Relaxed surfaces of Sr2ZnAs2 (Ibam)

Miller indices refer to the conventional cell with roughly a = 6.5 Å, b = 12.7 Å, c = 6.2 Å. A slab's termination, or an adsorbate's site, needn't be the most stable one. Unless it was free, the lattice is the bulk crystal's, which may come from another functional.

A (010) slab (8 As, 8 Sr and 4 Zn atoms), relaxed in r2SCAN+rVV10:
20
Lattice="6.3345 0 0 0 6.5677 0 0 0 25.3451" pbc="T T F"
Sr 3.167 1.324 7.758
Sr 0 5.244 7.758
As 0 1.871 8.028
As 3.167 4.697 8.028
Zn 1.584 3.284 9.486
Zn 4.751 3.284 9.486
As 3.167 1.892 10.926
As 0 4.676 10.926
Sr 0 1.276 11.26
Sr 3.167 5.292 11.26
Sr 3.167 2.008 14.086
Sr 0 4.56 14.086
As 0 1.392 14.419
As 3.167 5.176 14.419
Zn 1.584 0 15.86
Zn 4.751 0 15.86
As 3.167 1.413 17.317
As 0 5.155 17.317
Sr 0 1.96 17.587
Sr 3.167 4.608 17.587

A (011) slab (12 As, 12 Sr and 6 Zn atoms), relaxed in r2SCAN+rVV10:
30
Lattice="6.5677 0 0 -3.2838 7.1254 0 0 0 31.1397" pbc="T T F"
As 4.925 1.309 7.611
Sr 1.639 1.402 7.925
Zn 1.882 6.19 7.932
Sr -1.42 4.078 9.102
As 1.857 4.233 9.206
As -1.836 6.942 10.54
Sr 4.591 0.242 10.731
Zn 3.265 5.057 11.282
Sr 1.289 2.663 11.953
As 4.666 3.04 12.081
As 1.894 5.59 13.357
Sr -1.267 5.911 13.506
Zn 3.287 3.617 14.145
Sr 5.283 1.309 14.787
As 1.891 1.617 14.935
As -1.891 4.187 16.205
Sr 1.284 4.495 16.353
Zn 3.28 2.187 16.995
Sr -2.017 7.018 17.633
As 4.674 0.214 17.783
As 1.902 2.764 19.059
Sr -1.289 3.141 19.187
Zn 3.303 0.747 19.858
Sr 1.977 5.562 20.408
As -1.448 5.987 20.6
As 4.711 1.571 21.934
Sr 1.42 1.725 22.038
Sr -1.639 4.402 23.215
Zn 1.402 6.739 23.208
As 1.643 4.495 23.529

A (100) slab (16 As, 16 Sr and 8 Zn atoms), relaxed in r2SCAN+rVV10:
40
Lattice="6.3345 0 0 0 12.7656 0 0 0 28.5353" pbc="T T F"
Zn 1.584 0 8.196
Sr 0.074 4.642 8.979
Sr 3.093 8.123 8.979
As 0.13 1.55 9.056
As 3.037 11.216 9.056
As 3.188 4.965 9.571
As 6.314 7.801 9.571
Sr 3.408 1.83 9.753
Sr 6.093 10.936 9.753
Zn 1.584 6.383 11.002
Zn 4.751 6.383 10.953
Sr 0.1 1.79 12.266
Sr 3.067 10.976 12.266
As 0.005 4.926 12.374
As 3.163 7.839 12.374
As 3.205 1.443 12.877
As 6.297 11.322 12.877
Sr 3.192 4.616 12.988
Sr 6.31 8.15 12.988
Zn 4.751 0 14.236
Zn 1.584 0 14.3
Sr 0.025 4.616 15.547
Sr 3.143 8.15 15.547
As 0.038 1.443 15.658
As 3.129 11.322 15.658
As 3.172 4.926 16.161
As 6.33 7.839 16.161
Sr 3.268 1.79 16.27
Sr 6.234 10.976 16.27
Zn 4.751 6.383 17.534
Zn 1.584 6.383 17.582
Sr 0.241 1.83 18.783
Sr 2.926 10.936 18.783
As 0.021 4.965 18.965
As 3.146 7.801 18.965
As 3.297 1.55 19.479
As 6.204 11.216 19.479
Sr 3.241 4.642 19.556
Sr 6.26 8.123 19.556
Zn 4.751 0 20.34

A (101) slab (12 As, 12 Sr and 6 Zn atoms), relaxed in r2SCAN+rVV10:
30
Lattice="7.8457 0 0 -2.5397 7.4233 0 0 0 27.3014" pbc="T T F"
Zn 2.24 5.646 7.488
As 0.846 3.856 7.707
Sr -1.706 5.623 7.892
As 6.027 0.078 8.026
Sr 3.275 1.959 8.3
Sr -0.647 2.254 9.914
As 4.632 4.018 10.105
Zn 4.521 6.571 10.211
As 1.713 0.03 10.307
Sr 1.702 5.451 10.554
As 6.062 0.024 12.338
Sr 3.566 1.934 12.279
Zn 0.608 0.91 12.456
As 0.679 3.435 12.748
Sr 5.906 5.222 12.731
As 1.878 0.142 14.553
Sr 1.957 5.779 14.57
Zn 1.949 2.667 14.846
Sr 6.837 1.644 15.022
As 4.341 3.554 14.963
Sr -1.685 5.549 16.748
As 0.844 3.547 16.995
Zn 3.342 4.429 17.091
As 3.231 6.983 17.196
Sr 3.204 1.324 17.387
Sr 7.128 1.619 19.002
As 4.375 3.5 19.275
Sr 1.723 5.378 19.409
As -0.829 7.144 19.594
Zn 5.624 5.355 19.813
